Relaxed structures: P-3m1 ZrTe2(0001) on Fm-3m LiBr(100)

12 cells of ZrTe2(0001) on 11 of LiBr(100), with [11-20] along [01-2]; the film is strained by +2.1% and −3.5% in the plane and +0.7% along its normal. The learned potential PET-MAD placed the film on the substrate, for up to three pairs of terminations. DFT then relaxed up to 6 Å on each side of the interface, with the rest of the substrate held and the rest of the film rigid, and the same atoms of each slab alone.

The interface (77 Br, 77 Li, 48 Te and 24 Zr atoms), relaxed in r2SCAN+rVV10:
226
Lattice="3.8478 11.5434 0 -11.5434 7.6956 0 0 0 44.8" pbc="T T F"
Br -1.922 1.92 7.269
Br -5.77 5.768 7.269
Br -1.922 5.768 7.269
Br -9.618 9.615 7.269
Br -5.77 9.615 7.269
Br -1.922 9.615 7.269
Br 1.925 9.615 7.269
Br -9.618 13.463 7.269
Br -5.77 13.463 7.269
Br -1.922 13.463 7.269
Br -5.77 17.311 7.269
Li -3.846 3.849 7.504
Li 0.002 3.849 7.504
Li -11.541 7.697 7.504
Li -7.694 7.697 7.504
Li -3.846 7.697 7.504
Li 0.002 7.697 7.504
Li -7.694 11.545 7.504
Li -3.846 11.545 7.504
Li 0.002 11.545 7.504
Li -7.694 15.393 7.504
Li -3.846 15.393 7.504
Li -1.912 1.931 9.983
Li -5.76 5.779 9.983
Li -1.912 5.779 9.983
Li -9.608 9.627 9.983
Li -5.76 9.626 9.983
Li -1.912 9.627 9.983
Li 1.936 9.627 9.983
Li -9.608 13.474 9.983
Li -5.76 13.474 9.983
Li -1.912 13.474 9.983
Li -5.76 17.322 9.983
Br -3.846 3.844 10.066
Br 0.002 3.845 10.066
Br -7.694 7.692 10.066
Br -3.846 7.692 10.066
Br 0.002 7.692 10.066
Br -7.694 11.54 10.066
Br -3.846 11.54 10.066
Br 0.002 11.54 10.066
Br -7.694 15.388 10.066
Br -3.846 15.388 10.066
Br -7.694 19.236 10.066
Li 0 0 12.749
Br -1.924 1.924 12.749
Li -3.848 3.848 12.749
Li 0 3.848 12.749
Br -5.772 5.772 12.749
Br -1.924 5.772 12.749
Br 1.924 5.772 12.749
Li -7.696 7.696 12.749
Li -3.848 7.696 12.749
Li 0 7.696 12.749
Br -9.62 9.62 12.749
Br -5.772 9.62 12.749
Br -1.924 9.62 12.749
Br 1.924 9.62 12.749
Li -7.696 11.543 12.749
Li -3.848 11.543 12.749
Li 0 11.543 12.749
Br -5.772 13.467 12.749
Br -1.924 13.467 12.749
Li -7.696 15.391 12.749
Li -3.848 15.391 12.749
Br -5.772 17.315 12.749
Br 0 0 15.47
Li -1.924 1.924 15.47
Br -3.848 3.848 15.47
Br 0 3.848 15.47
Li -5.772 5.772 15.47
Li -1.924 5.772 15.47
Li 1.924 5.772 15.47
Br -7.696 7.696 15.47
Br -3.848 7.696 15.47
Br 0 7.696 15.47
Li -9.62 9.62 15.47
Li -5.772 9.62 15.47
Li -1.924 9.62 15.47
Li 1.924 9.62 15.47
Br -7.696 11.543 15.47
Br -3.848 11.543 15.47
Br 0 11.543 15.47
Li -5.772 13.467 15.47
Li -1.924 13.467 15.47
Br -7.696 15.391 15.47
Br -3.848 15.391 15.47
Li -5.772 17.315 15.47
Li 0 0 18.191
Br -1.924 1.924 18.191
Li -3.848 3.848 18.191
Li 0 3.848 18.191
Br -5.772 5.772 18.191
Br -1.924 5.772 18.191
Br 1.924 5.772 18.191
Li -7.696 7.696 18.191
Li -3.848 7.696 18.191
Li 0 7.696 18.191
Br -9.62 9.62 18.191
Br -5.772 9.62 18.191
Br -1.924 9.62 18.191
Br 1.924 9.62 18.191
Li -7.696 11.543 18.191
Li -3.848 11.543 18.191
Li 0 11.543 18.191
Br -5.772 13.467 18.191
Br -1.924 13.467 18.191
Li -7.696 15.391 18.191
Li -3.848 15.391 18.191
Br -5.772 17.315 18.191
Br -0.008 0.011 20.876
Li -1.922 1.933 20.945
Br -3.841 3.837 20.879
Br 0.004 3.859 20.895
Li -5.772 5.77 20.912
Li -1.925 5.777 20.945
Br -7.698 7.705 20.868
Br -3.843 7.691 20.886
Br 0.002 7.694 20.898
Li -9.632 9.64 20.937
Li -5.78 9.626 20.944
Li 1.927 9.632 20.933
Br -3.852 11.534 20.892
Br -0.01 11.534 20.89
Br -7.699 11.554 20.894
Li -5.758 13.481 20.94
Li -1.9 13.46 20.933
Br -7.698 15.397 20.885
Br -3.845 15.382 20.868
Li -5.77 17.33 20.91
Li 1.927 5.781 20.953
Li -1.928 9.62 20.952
Li -0.025 0.041 23.448
Li -7.726 7.725 23.424
Li -3.867 7.688 23.447
Li -7.699 15.419 23.445
Li -3.829 15.389 23.423
Li -3.813 3.829 23.454
Li 0.011 3.873 23.475
Li 0 7.708 23.458
Li -0.014 11.534 23.467
Li -7.687 11.568 23.457
Li -3.825 11.562 23.453
Br -1.934 1.921 23.643
Br -5.767 5.746 23.578
Br -9.655 9.648 23.641
Br -5.817 9.607 23.64
Br 1.922 9.647 23.642
Br -1.906 13.441 23.64
Br -5.732 13.489 23.644
Br -5.764 17.35 23.575
Br -1.914 5.742 23.657
Br -1.956 9.587 23.679
Br -9.585 13.502 23.689
Te -0.668 0.495 27.127
Te -3.264 3.411 27.127
Te 0.597 4.349 27.127
Te -0.682 11.097 27.132
Te -5.827 6.291 27.203
Te -1.974 7.253 27.159
Te 1.883 8.184 27.151
Te -8.365 9.152 27.171
Te -4.531 10.132 27.177
Te -7.108 13.002 27.167
Te -3.269 13.984 27.167
Te -5.812 16.843 27.196
Zr -1.087 2.741 28.9
Zr -3.638 5.644 28.939
Zr 0.197 6.59 28.922
Zr -10.051 7.552 28.941
Zr -2.347 9.499 28.941
Zr 1.495 10.439 28.91
Zr -8.787 11.393 28.934
Zr -1.077 13.339 28.92
Zr -7.501 15.241 28.946
Zr -6.196 8.532 28.971
Zr -4.931 12.374 28.951
Zr -3.64 16.217 28.967
Te -5.311 4.049 30.728
Te -1.472 5.001 30.707
Te -7.895 6.941 30.742
Te -4.022 7.905 30.733
Te -0.181 8.863 30.709
Te -10.473 9.822 30.712
Te -6.617 10.795 30.736
Te -2.747 11.759 30.721
Te 1.093 12.707 30.696
Te -9.19 13.659 30.72
Te -5.336 14.629 30.742
Te -7.901 17.518 30.717
Te -0.568 0.534 33.968
Te -3.133 3.42 33.968
Te 0.715 4.382 33.968
Te -5.698 6.306 33.968
Te -1.85 7.268 33.968
Te 1.998 8.23 33.968
Te -8.263 9.192 33.968
Te -4.415 10.154 33.968
Te -0.568 11.116 33.968
Te -6.98 13.04 33.968
Te -3.133 14.002 33.968
Te -5.698 16.887 33.968
Zr -0.969 2.777 35.747
Zr -3.534 5.663 35.747
Zr 0.314 6.625 35.747
Zr -9.947 7.587 35.747
Zr -6.099 8.549 35.747
Zr -2.252 9.511 35.747
Zr 1.596 10.473 35.747
Zr -8.665 11.435 35.747
Zr -4.817 12.397 35.747
Zr -0.969 13.359 35.747
Zr -7.382 15.283 35.747
Zr -3.534 16.245 35.747
Te -5.209 4.075 37.531
Te -1.361 5.037 37.531
Te -7.774 6.961 37.531
Te -3.927 7.923 37.531
Te -0.079 8.884 37.531
Te -10.34 9.847 37.531
Te -6.492 10.808 37.531
Te -2.644 11.77 37.531
Te 1.204 12.732 37.531
Te -9.057 13.694 37.531
Te -5.209 14.656 37.531
Te -7.774 17.542 37.531

The strained slab of P-3m1 ZrTe2(0001) alone (48 Te and 24 Zr atoms), relaxed in r2SCAN+rVV10:
72
Lattice="3.8478 11.5434 0 -11.5434 7.6956 0 0 0 24" pbc="T T F"
Te -0.688 0.51 6.81
Te -3.253 3.396 6.811
Te 0.595 4.358 6.811
Te -5.818 6.282 6.81
Te -1.97 7.244 6.81
Te 1.878 8.206 6.81
Te -8.383 9.167 6.811
Te -4.535 10.13 6.81
Te -0.688 11.091 6.81
Te -7.101 13.015 6.811
Te -3.253 13.977 6.81
Te -5.818 16.863 6.81
Zr -1.076 2.751 8.593
Zr -3.642 5.637 8.594
Zr 0.203 6.599 8.594
Zr -10.055 7.559 8.593
Zr -6.207 8.523 8.594
Zr -2.36 9.487 8.594
Zr 1.488 10.447 8.595
Zr -8.773 11.408 8.594
Zr -4.926 12.372 8.594
Zr -1.077 13.333 8.594
Zr -7.493 15.255 8.595
Zr -3.642 16.218 8.593
Te -5.324 4.054 10.371
Te -1.477 5.016 10.372
Te -7.89 6.94 10.371
Te -4.042 7.902 10.371
Te -0.195 8.864 10.372
Te -10.456 9.825 10.371
Te -6.608 10.788 10.372
Te -2.76 11.75 10.372
Te 1.088 12.712 10.372
Te -9.172 13.673 10.372
Te -5.325 14.635 10.371
Te -7.889 17.521 10.371
Te -0.568 0.534 13.627
Te -3.133 3.42 13.627
Te 0.715 4.382 13.627
Te -5.698 6.306 13.627
Te -1.85 7.268 13.627
Te 1.998 8.23 13.627
Te -8.263 9.192 13.627
Te -4.415 10.154 13.627
Te -0.568 11.116 13.627
Te -6.98 13.04 13.627
Te -3.133 14.002 13.627
Te -5.698 16.887 13.627
Zr -0.969 2.777 15.406
Zr -3.534 5.663 15.406
Zr 0.314 6.625 15.406
Zr -9.947 7.587 15.406
Zr -6.099 8.549 15.406
Zr -2.252 9.511 15.406
Zr 1.596 10.473 15.406
Zr -8.665 11.435 15.406
Zr -4.817 12.397 15.406
Zr -0.969 13.359 15.406
Zr -7.382 15.283 15.406
Zr -3.534 16.245 15.406
Te -5.209 4.075 17.19
Te -1.361 5.037 17.19
Te -7.774 6.961 17.19
Te -3.927 7.923 17.19
Te -0.079 8.884 17.19
Te -10.34 9.847 17.19
Te -6.492 10.808 17.19
Te -2.644 11.77 17.19
Te 1.204 12.732 17.19
Te -9.057 13.694 17.19
Te -5.209 14.656 17.19
Te -7.774 17.542 17.19
